Orthorhombic Sr3Cd2O5 from first principles

Sr3Cd2O5 was derived from Sr3Cu2O5 (Immm; itself a constructed crystal) by replacing Cu by Cd.

Structure relaxed by r2SCAN in the program VASP. Also run on that structure: the hybrid HSE06 (VASP). Relaxed separately: PBEsol (VASP) and the machine-learned potential MACE-MPA-0.

Computing times, on virtual CPUs of a shared Intel Xeon server
Method | k-points | One run
r2SCAN (VASP) | 9×9×9 | 3.1 min on 16 CPUs
PBEsol (VASP) | 9×9×9 | 2.8 min on 4 CPUs
LAK (VASP) | 9×9×9 | 10 min on 6 CPUs
SCAN+rVV10 (VASP) | 9×9×9 | 9.2 min on 6 CPUs
HSE06 (VASP) | 5×5×5 | 49 min on 16 CPUs
MACE-MPA-0 | n/a | under 1 s on 1 CPU
One run is the wall time to compute the 10-atom cell from scratch, at fixed geometry with those k-points, plus any analysis of its bands, orbitals and charges, which differs between methods.

A machine-learned potential finds that this structure, once disturbed, distorts and gains at least 104 meV per atom. The density of states is a broadened average over interpolated bands, and can be 20% or more from the value at the Fermi level itself.

The crystal is orthorhombic, Immm (No. 71), with a = 3.414 Å, b = 4.283 Å, c = 22.165 Å. Its sites are O 2c (0, 0, 1/2), 4i (0, 0, 0.3005), 4j (1/2, 0, 0.0976); Cd 4i (0, 0, 0.4005); Sr 2a (0, 0, 0), 4i (0, 0, 0.1908).

Band gap (eV): r2SCAN gives 0.24, HSE06 gives 0.98, PBEsol gives 0.00
Formation energy (eV/atom): r2SCAN gives −2.170, PBEsol gives −2.003
Volume per atom (Å³): r2SCAN gives 16.20, PBEsol gives 15.92, MACE-MPA-0 gives 16.66
Bulk modulus (GPa): MACE-MPA-0 gives 78
Density of states at E_F (states/eV per atom): PBEsol gives 0.10

At 0 K, MACE-MPA-0 finds it unstable, with imaginary vibration at the zone centre (down to 111i cm⁻¹).